Relaxed structures from a DFT study of Sc on Ti's site at the prismatic ⟨a⟩ edge dislocation in Ti (P63/mmc)

They can include metastable forms and reference structures, such as a clean host or a free molecule. Learned potentials proposed many of the starting structures, and made any amorphous part.

The defect in the dipole's cell (ScTi647), relaxed in PBEsol with the first 422 atoms held:
648
Lattice="39.0903 0 0 1.3669 30.2865 0 0 0 9.1859" pbc="T T T"
Ti 32.385 1.411 0.001
Ti 35.373 1.464 0.001
Ti 38.375 1.549 0.001
Ti 2.349 1.72 0.001
Ti 5.351 1.794 0.001
Ti 8.366 1.8 0.001
Ti 11.387 1.804 0.001
Ti 14.396 1.802 0.001
Ti 27.893 3.876 0.001
Ti 30.874 3.868 0.001
Ti 33.861 3.909 0.001
Ti 36.849 3.979 0.001
Ti 0.764 4.079 0.001
Ti 18.945 4.115 0.001
Ti 3.854 4.269 0.001
Ti 6.862 4.295 0.001
Ti 9.87 4.295 0.001
Ti 12.877 4.305 0.001
Ti 15.878 4.289 0.001
Ti 26.432 6.398 0.001
Ti 29.382 6.362 0.001
Ti 32.337 6.375 0.001
Ti 35.302 6.436 0.001
Ti 23.477 6.478 0.001
Ti 38.282 6.525 0.001
Ti 2.228 6.642 0.002
Ti 20.506 6.574 0.001
Ti 17.483 6.685 0.001
Ti 5.391 6.898 0.001
Ti 8.375 6.884 0.002
Ti 11.351 6.891 0.001
Ti 14.333 6.92 0.001
Ti 27.943 8.894 0.002
Ti 30.827 8.877 0.002
Ti 33.71 8.913 0.002
Ti 25.071 8.961 0.001
Ti 36.578 9 0.001
Ti 22.211 9.059 0.001
Ti 39.423 9.109 0.001
Ti 19.377 9.171 0.001
Ti 3.113 9.296 0.001
Ti 16.602 9.344 0.001
Ti 5.839 9.607 0.001
Ti 8.523 9.632 0
Ti 11.192 9.638 0.001
Ti 13.875 9.627 0
Ti 29.385 11.42 0.002
Ti 32.224 11.43 0.001
Ti 26.554 11.479 0.002
Ti 35.054 11.508 0.001
Ti 23.729 11.575 0.001
Ti 37.869 11.627 0.001
Ti 20.923 11.703 0.001
Ti 1.561 11.802 0.001
Ti 18.141 11.864 0.001
Ti 4.327 12.024 0.001
Ti 15.372 12.058 0
Ti 7.117 12.158 0
Ti 9.85 12.176 0
Ti 12.583 12.172 0
Ti 33.586 14.032 0.001
Ti 36.386 14.142 0.001
Ti 39.161 14.312 0.001
Ti 2.85 14.49 0
Ti 16.836 14.532 0
Ti 5.649 14.619 0
Ti 14.035 14.642 0
Ti 8.451 14.713 0
Ti 11.234 14.721 0
Ti 34.924 16.655 0.001
Ti 37.693 16.821 0.001
Ti 1.383 16.986 0.001
Ti 4.19 17.102 0
Ti 7.008 17.199 0
Ti 12.66 17.216 0
Ti 9.834 17.254 0
Ti 36.209 19.306 0.001
Ti 38.987 19.47 0.001
Ti 2.712 19.585 0
Ti 5.546 19.679 0
Ti 8.393 19.742 0
Ti 11.25 19.751 0
Ti 37.467 21.936 0.001
Ti 1.205 22.046 0.001
Ti 4.048 22.139 0
Ti 6.919 22.209 0
Ti 9.806 22.24 0
Ti 12.693 22.23 0
Ti 38.474 24.483 0.001
Ti 2.381 24.583 0.001
Ti 5.343 24.656 0.001
Ti 8.299 24.703 0.001
Ti 11.252 24.716 0.001
Ti 36.793 26.791 0.001
Ti 39.858 26.967 0.001
Ti 3.774 27.076 0.001
Ti 6.763 27.138 0.001
Ti 9.754 27.17 0.001
Ti 12.748 27.167 0.001
Ti 35.273 29.254 0.001
Ti 38.268 29.313 0.001
Ti 2.236 29.48 0.001
Ti 5.241 29.573 0.001
Ti 8.236 29.614 0.001
Ti 11.249 29.623 0.001
Ti 14.257 29.614 0.001
Ti 33.896 0.686 2.298
Ti 36.899 0.769 2.298
Ti 0.867 0.935 2.298
Ti 3.864 1.004 2.298
Ti 6.856 1.041 2.298
Ti 9.875 1.048 2.298
Ti 12.889 1.037 2.298
Ti 29.379 3.104 2.298
Ti 32.376 3.125 2.298
Ti 35.368 3.178 2.298
Ti 38.373 3.281 2.298
Ti 2.346 3.454 2.298
Ti 5.339 3.489 2.298
Ti 8.357 3.471 2.298
Ti 11.383 3.473 2.298
Ti 14.395 3.491 2.297
Ti 17.376 3.454 2.297
Ti 24.949 5.619 2.298
Ti 27.9 5.572 2.298
Ti 30.854 5.567 2.298
Ti 33.814 5.604 2.298
Ti 22 5.694 2.297
Ti 36.776 5.669 2.298
Ti 0.678 5.772 2.298
Ti 19.022 5.796 2.297
Ti 3.771 5.925 2.298
Ti 6.843 5.861 2.298
Ti 9.865 5.852 2.298
Ti 12.887 5.869 2.298
Ti 15.95 5.94 2.297
Ti 29.377 8.042 2.298
Ti 23.627 8.146 2.298
Ti 26.494 8.072 2.298
Ti 32.266 8.056 2.298
Ti 35.148 8.111 2.298
Ti 20.787 8.239 2.297
Ti 38.002 8.199 2.298
Ti 1.756 8.311 2.298
Ti 7.156 8.42 2.299
Ti 9.861 8.409 2.297
Ti 12.566 8.43 2.298
Ti 17.958 8.35 2.297
Ti 4.507 8.522 2.297
Ti 15.214 8.545 2.297
Ti 27.948 10.547 2.298
Ti 30.805 10.533 2.298
Ti 25.107 10.613 2.298
Ti 33.66 10.571 2.298
Ti 22.278 10.708 2.297
Ti 36.501 10.655 2.298
Ti 19.467 10.822 2.297
Ti 39.325 10.765 2.298
Ti 3.027 10.933 2.298
Ti 8.491 11.031 2.296
Ti 11.216 11.036 2.297
Ti 16.682 10.976 2.297
Ti 5.783 11.106 2.297
Ti 13.925 11.126 2.296
Ti 32.21 13.051 2.298
Ti 35.032 13.135 2.298
Ti 37.844 13.247 2.298
Ti 1.539 13.408 2.297
Ti 18.159 13.468 2.297
Ti 4.312 13.583 2.297
Ti 15.382 13.616 2.296
Ti 7.101 13.678 2.296
Ti 9.845 13.676 2.296
Ti 12.59 13.691 2.296
Ti 33.584 15.617 2.298
Ti 36.382 15.738 2.298
Ti 39.16 15.911 2.297
Ti 2.842 16.089 2.297
Ti 5.642 16.208 2.297
Ti 14.029 16.231 2.296
Ti 8.444 16.283 2.297
Ti 11.225 16.29 2.296
Ti 37.671 18.414 2.297
Ti 1.352 18.601 2.297
Ti 4.16 18.729 2.297
Ti 6.988 18.82 2.297
Ti 12.653 18.835 2.297
Ti 9.82 18.866 2.297
Ti 36.125 20.921 2.298
Ti 38.881 21.12 2.297
Ti 2.621 21.239 2.297
Ti 5.482 21.335 2.297
Ti 8.358 21.395 2.297
Ti 11.242 21.402 2.297
Ti 36.908 23.605 2.297
Ti 39.953 23.716 2.297
Ti 3.851 23.811 2.297
Ti 6.816 23.886 2.297
Ti 9.772 23.919 2.297
Ti 12.721 23.905 2.297
Ti 38.375 26.168 2.297
Ti 2.291 26.268 2.297
Ti 5.279 26.346 2.297
Ti 8.265 26.399 2.297
Ti 11.247 26.414 2.297
Ti 36.784 28.528 2.297
Ti 39.85 28.698 2.297
Ti 3.764 28.789 2.297
Ti 6.75 28.849 2.297
Ti 9.744 28.885 2.297
Ti 12.745 28.879 2.297
Ti 32.385 1.41 4.594
Ti 35.373 1.464 4.594
Ti 38.375 1.549 4.594
Ti 2.349 1.72 4.594
Ti 5.351 1.794 4.594
Ti 8.366 1.8 4.594
Ti 11.387 1.803 4.594
Ti 14.396 1.802 4.594
Ti 27.893 3.875 4.594
Ti 30.874 3.868 4.594
Ti 33.861 3.909 4.594
Ti 36.849 3.979 4.594
Ti 0.764 4.079 4.594
Ti 18.945 4.115 4.594
Ti 3.854 4.269 4.594
Ti 6.862 4.295 4.594
Ti 9.87 4.295 4.594
Ti 12.877 4.305 4.594
Ti 15.878 4.289 4.594
Ti 26.432 6.398 4.594
Ti 29.382 6.362 4.594
Ti 32.337 6.375 4.594
Ti 35.302 6.436 4.594
Ti 23.477 6.478 4.594
Ti 38.282 6.525 4.594
Ti 2.228 6.642 4.595
Ti 20.506 6.574 4.594
Ti 17.483 6.685 4.594
Ti 5.39 6.898 4.594
Ti 8.375 6.884 4.595
Ti 11.351 6.89 4.594
Ti 14.332 6.92 4.594
Ti 27.943 8.894 4.594
Ti 30.827 8.877 4.595
Ti 33.71 8.913 4.595
Ti 25.071 8.961 4.594
Ti 36.578 9 4.594
Ti 22.211 9.059 4.594
Ti 39.423 9.109 4.594
Ti 19.377 9.171 4.594
Ti 3.113 9.296 4.594
Ti 16.602 9.344 4.594
Ti 5.839 9.607 4.594
Ti 8.523 9.632 4.593
Ti 11.192 9.638 4.594
Ti 13.875 9.628 4.593
Ti 29.385 11.419 4.595
Ti 32.224 11.43 4.594
Ti 26.554 11.479 4.594
Ti 35.054 11.508 4.594
Ti 23.729 11.575 4.594
Ti 37.869 11.626 4.594
Ti 20.923 11.703 4.594
Ti 1.561 11.802 4.594
Ti 18.142 11.864 4.594
Ti 4.327 12.024 4.593
Ti 15.372 12.058 4.593
Ti 7.117 12.158 4.593
Ti 9.85 12.176 4.593
Ti 12.583 12.172 4.593
Ti 33.586 14.032 4.594
Ti 36.386 14.142 4.594
Ti 39.161 14.313 4.594
Ti 2.85 14.49 4.593
Ti 16.836 14.532 4.593
Ti 5.649 14.619 4.593
Ti 14.035 14.642 4.593
Ti 8.451 14.714 4.593
Ti 11.234 14.721 4.593
Ti 34.924 16.655 4.594
Ti 37.693 16.821 4.594
Ti 1.383 16.986 4.594
Ti 4.19 17.102 4.593
Ti 7.008 17.199 4.593
Ti 12.66 17.216 4.593
Ti 9.834 17.254 4.593
Ti 36.209 19.306 4.594
Ti 38.987 19.47 4.594
Ti 2.712 19.585 4.593
Ti 5.546 19.679 4.593
Ti 8.393 19.742 4.593
Ti 11.25 19.751 4.593
Ti 37.467 21.935 4.594
Ti 1.205 22.046 4.594
Ti 4.048 22.139 4.593
Ti 6.919 22.209 4.593
Ti 9.806 22.24 4.593
Ti 12.693 22.23 4.593
Ti 38.474 24.483 4.594
Ti 2.381 24.582 4.593
Ti 5.343 24.656 4.594
Ti 8.299 24.703 4.593
Ti 11.252 24.716 4.593
Ti 36.793 26.791 4.594
Ti 39.858 26.967 4.594
Ti 3.774 27.076 4.594
Ti 6.763 27.138 4.594
Ti 9.754 27.17 4.594
Ti 12.748 27.167 4.594
Ti 35.273 29.254 4.594
Ti 38.268 29.313 4.594
Ti 2.236 29.48 4.594
Ti 5.241 29.573 4.594
Ti 8.236 29.614 4.594
Ti 11.249 29.623 4.594
Ti 14.257 29.615 4.594
Ti 33.896 0.685 6.891
Ti 36.899 0.769 6.89
Ti 0.867 0.935 6.891
Ti 3.864 1.004 6.89
Ti 6.856 1.041 6.891
Ti 9.875 1.048 6.891
Ti 12.889 1.037 6.89
Ti 29.379 3.104 6.891
Ti 32.376 3.125 6.891
Ti 35.368 3.178 6.891
Ti 38.373 3.281 6.891
Ti 2.346 3.454 6.891
Ti 5.339 3.489 6.891
Ti 8.357 3.471 6.891
Ti 11.383 3.473 6.891
Ti 14.395 3.491 6.89
Ti 17.376 3.454 6.89
Ti 24.949 5.619 6.891
Ti 27.901 5.572 6.891
Ti 30.854 5.567 6.891
Ti 33.814 5.604 6.891
Ti 22 5.694 6.89
Ti 36.776 5.669 6.891
Ti 0.678 5.773 6.891
Ti 19.022 5.796 6.89
Ti 3.771 5.925 6.891
Ti 6.843 5.861 6.89
Ti 9.865 5.852 6.891
Ti 12.887 5.869 6.891
Ti 15.95 5.94 6.89
Ti 29.377 8.042 6.891
Ti 23.627 8.146 6.891
Ti 26.494 8.072 6.891
Ti 32.266 8.056 6.891
Ti 35.148 8.111 6.891
Ti 20.787 8.239 6.89
Ti 38.002 8.199 6.891
Ti 1.756 8.311 6.891
Ti 7.156 8.42 6.893
Ti 9.861 8.409 6.89
Ti 12.566 8.43 6.89
Ti 17.958 8.35 6.89
Ti 4.507 8.522 6.89
Ti 15.214 8.545 6.89
Ti 27.948 10.547 6.891
Ti 30.805 10.533 6.891
Ti 25.107 10.613 6.891
Ti 33.66 10.571 6.891
Ti 22.278 10.708 6.89
Ti 36.501 10.655 6.891
Ti 19.467 10.822 6.89
Ti 39.325 10.765 6.891
Ti 3.027 10.933 6.891
Ti 8.491 11.031 6.889
Ti 11.216 11.037 6.89
Ti 16.682 10.977 6.89
Ti 5.783 11.106 6.89
Ti 13.925 11.126 6.889
Ti 32.21 13.051 6.891
Ti 35.033 13.135 6.891
Ti 37.844 13.247 6.891
Ti 1.539 13.408 6.89
Ti 18.159 13.468 6.89
Ti 4.312 13.583 6.89
Ti 15.382 13.616 6.889
Ti 7.101 13.678 6.889
Ti 9.845 13.676 6.89
Ti 12.59 13.691 6.889
Ti 33.584 15.617 6.891
Ti 36.382 15.738 6.891
Ti 39.16 15.911 6.89
Ti 2.842 16.089 6.89
Ti 5.642 16.209 6.89
Ti 14.029 16.231 6.89
Ti 8.444 16.283 6.89
Ti 11.226 16.29 6.89
Ti 37.67 18.414 6.89
Ti 1.352 18.601 6.89
Ti 4.16 18.729 6.89
Ti 6.988 18.82 6.89
Ti 12.653 18.835 6.89
Ti 9.82 18.866 6.89
Ti 36.125 20.92 6.891
Ti 38.881 21.12 6.891
Ti 2.621 21.239 6.89
Ti 5.482 21.335 6.89
Ti 8.358 21.395 6.89
Ti 11.242 21.402 6.89
Ti 36.907 23.605 6.89
Ti 39.953 23.716 6.89
Ti 3.851 23.811 6.89
Ti 6.816 23.886 6.89
Ti 9.772 23.919 6.89
Ti 12.721 23.905 6.89
Ti 38.375 26.168 6.89
Ti 2.291 26.268 6.89
Ti 5.279 26.346 6.89
Ti 8.265 26.399 6.89
Ti 11.247 26.414 6.89
Ti 36.784 28.528 6.89
Ti 39.85 28.698 6.89
Ti 3.764 28.789 6.89
Ti 6.75 28.849 6.89
Ti 9.744 28.885 6.89
Ti 12.745 28.879 6.89
Ti 26.395 1.419 0.001
Ti 29.398 1.397 0.001
Ti 23.41 1.484 0.002
Ti 20.425 1.574 0.001
Ti 17.393 1.724 0.001
Ti 24.912 3.931 0.001
Ti 21.935 4.014 0.001
Ti 28.002 14.008 0.001
Ti 30.785 13.983 0.002
Ti 25.197 14.09 0
Ti 22.397 14.211 0.001
Ti 19.62 14.374 0
Ti 26.646 16.612 0.004
Ti 29.396 16.603 0.001
Ti 32.139 16.581 0.001
Ti 21.072 16.879 0.005
Ti 18.287 17.033 0.002
Ti 28.03 19.24 0.005
Ti 30.754 19.246 0.002
Ti 33.461 19.153 0
Ti 22.54 19.356 0.011
Ti 16.93 19.626 0.001
Ti 14.096 19.706 0.002
Ti 34.734 21.736 0.003
Ti 29.382 21.875 0.003
Ti 32.088 21.86 0.001
Ti 21.261 21.994 0.004
Ti 18.417 22.096 0.007
Ti 35.361 24.34 0.001
Ti 32.323 24.418 0.001
Ti 17.153 24.632 0.002
Ti 14.203 24.69 0.002
Ti 24.75 26.793 0.002
Ti 33.811 26.786 0.001
Ti 18.727 27.049 0
Ti 32.287 29.235 0
Ti 23.268 29.329 0.003
Ti 26.254 29.262 0
Ti 29.275 29.25 0.002
Ti 17.251 29.566 0.001
Ti 24.871 0.694 2.297
Ti 27.886 0.673 2.297
Ti 30.896 0.659 2.297
Ti 21.878 0.768 2.297
Ti 18.86 0.91 2.297
Ti 15.872 0.994 2.297
Ti 26.382 3.133 2.297
Ti 23.398 3.19 2.297
Ti 20.408 3.291 2.297
Ti 29.38 13.031 2.298
Ti 26.556 13.095 2.298
Ti 23.741 13.192 2.297
Ti 20.937 13.312 2.297
Ti 27.992 15.574 2.298
Ti 30.777 15.554 2.298
Ti 25.184 15.675 2.297
Ti 22.391 15.809 2.297
Ti 19.607 15.972 2.297
Ti 16.828 16.134 2.296
Ti 26.64 18.135 2.298
Ti 29.386 18.105 2.297
Ti 32.12 18.101 2.297
Ti 34.905 18.205 2.297
Ti 23.861 18.267 2.297
Ti 21.073 18.496 2.297
Ti 18.298 18.657 2.297
Ti 15.481 18.758 2.297
Ti 25.343 20.631 2.297
Ti 30.72 20.647 2.296
Ti 33.402 20.633 2.297
Ti 28.041 20.662 2.298
Ti 22.628 21.017 2.296
Ti 19.833 21.163 2.296
Ti 16.979 21.278 2.297
Ti 14.119 21.359 2.297
Ti 33.765 23.349 2.298
Sc 24.776 23.425 2.296
Ti 27.871 23.411 2.298
Ti 30.802 23.393 2.297
Ti 21.586 23.659 2.297
Ti 15.674 23.845 2.297
Ti 18.639 23.77 2.297
Ti 26.298 26.042 2.297
Ti 29.284 26.001 2.297
Ti 32.285 25.977 2.297
Ti 35.283 25.984 2.297
Ti 23.199 26.1 2.297
Ti 20.188 26.219 2.297
Ti 17.202 26.316 2.297
Ti 14.229 26.381 2.297
Ti 24.731 28.52 2.297
Ti 27.757 28.507 2.297
Ti 30.772 28.482 2.297
Ti 33.782 28.473 2.297
Ti 21.706 28.649 2.297
Ti 15.731 28.833 2.297
Ti 18.712 28.761 2.297
Ti 26.395 1.419 4.594
Ti 29.398 1.397 4.594
Ti 23.41 1.484 4.593
Ti 20.425 1.574 4.594
Ti 17.393 1.724 4.593
Ti 24.912 3.931 4.594
Ti 21.935 4.014 4.593
Ti 28.001 14.008 4.595
Ti 30.785 13.983 4.594
Ti 25.197 14.09 4.595
Ti 22.398 14.211 4.594
Ti 19.62 14.374 4.594
Ti 26.646 16.611 4.591
Ti 29.395 16.603 4.594
Ti 32.139 16.581 4.593
Ti 23.852 16.718 4.6
Ti 21.072 16.879 4.589
Ti 18.287 17.033 4.592
Ti 15.476 17.135 4.595
Ti 25.32 19.19 4.604
Ti 28.03 19.24 4.592
Ti 30.754 19.246 4.591
Ti 33.461 19.153 4.594
Ti 22.54 19.356 4.583
Ti 19.751 19.524 4.603
Ti 16.93 19.626 4.593
Ti 14.096 19.706 4.592
Ti 34.734 21.736 4.595
Ti 26.681 21.851 4.602
Ti 29.381 21.875 4.588
Ti 32.088 21.86 4.588
Ti 21.261 21.993 4.589
Ti 18.417 22.096 4.587
Ti 15.565 22.178 4.596
Ti 35.362 24.34 4.593
Ti 23.109 24.414 4.619
Ti 26.325 24.445 4.633
Ti 29.318 24.438 4.596
Ti 32.323 24.418 4.595
Ti 20.119 24.539 4.609
Ti 17.153 24.631 4.592
Ti 14.204 24.691 4.592
Ti 24.75 26.793 4.592
Ti 27.784 26.837 4.595
Ti 30.799 26.815 4.596
Ti 33.811 26.786 4.594
Ti 21.741 26.924 4.598
Ti 18.728 27.05 4.594
Ti 15.738 27.129 4.596
Ti 32.287 29.234 4.595
Ti 23.268 29.329 4.591
Ti 26.254 29.262 4.594
Ti 29.275 29.25 4.593
Ti 20.251 29.46 4.595
Ti 17.251 29.566 4.594
Ti 24.008 21.745 4.672
Ti 24.87 0.695 6.89
Ti 27.885 0.672 6.89
Ti 30.895 0.659 6.891
Ti 21.88 0.766 6.89
Ti 18.861 0.911 6.89
Ti 15.873 0.993 6.89
Ti 26.383 3.133 6.891
Ti 23.397 3.19 6.891
Ti 20.41 3.292 6.89
Ti 29.38 13.032 6.891
Ti 26.555 13.096 6.891
Ti 23.741 13.197 6.89
Ti 20.938 13.313 6.89
Ti 27.989 15.577 6.891
Ti 30.777 15.553 6.891
Ti 25.187 15.686 6.89
Ti 22.387 15.813 6.89
Ti 19.608 15.976 6.89
Ti 16.83 16.131 6.889
Ti 26.649 18.129 6.891
Ti 29.388 18.106 6.89
Ti 32.121 18.099 6.89
Ti 34.905 18.205 6.89
Ti 23.848 18.302 6.89
Ti 21.082 18.475 6.889
Ti 18.288 18.65 6.89
Ti 15.478 18.764 6.89
Ti 28.065 20.646 6.891
Ti 30.731 20.639 6.889
Ti 33.405 20.633 6.89
Ti 25.383 20.728 6.889
Ti 22.58 20.97 6.889
Ti 19.822 21.189 6.89
Ti 16.985 21.277 6.889
Ti 14.117 21.357 6.89
Ti 33.764 23.349 6.891
Ti 27.831 23.387 6.89
Ti 30.798 23.389 6.89
Ti 24.78 23.472 6.89
Ti 21.662 23.631 6.889
Ti 18.626 23.758 6.89
Ti 15.671 23.851 6.89
Ti 26.278 26.032 6.89
Ti 29.271 25.991 6.89
Ti 32.282 25.975 6.89
Ti 35.281 25.983 6.89
Ti 23.226 26.075 6.89
Ti 20.199 26.225 6.89
Ti 17.213 26.311 6.89
Ti 14.227 26.38 6.89
Ti 24.728 28.518 6.89
Ti 27.756 28.507 6.89
Ti 30.766 28.481 6.89
Ti 33.78 28.472 6.89
Ti 21.718 28.649 6.89
Ti 15.732 28.834 6.89
Ti 18.712 28.758 6.89
Ti 24.009 21.745 9.107
Ti 26.325 24.445 9.147
Ti 23.852 16.718 9.181
Ti 15.477 17.135 9.184
Ti 25.321 19.191 9.176
Ti 19.752 19.524 9.177
Ti 26.681 21.851 9.174
Ti 15.565 22.178 9.184
Ti 23.108 24.414 9.161
Ti 29.317 24.438 9.183
Ti 20.119 24.539 9.171
Ti 27.783 26.837 9.184
Ti 30.799 26.815 9.184
Ti 21.741 26.925 9.182
Ti 15.739 27.129 9.184
Ti 20.251 29.46 9.185
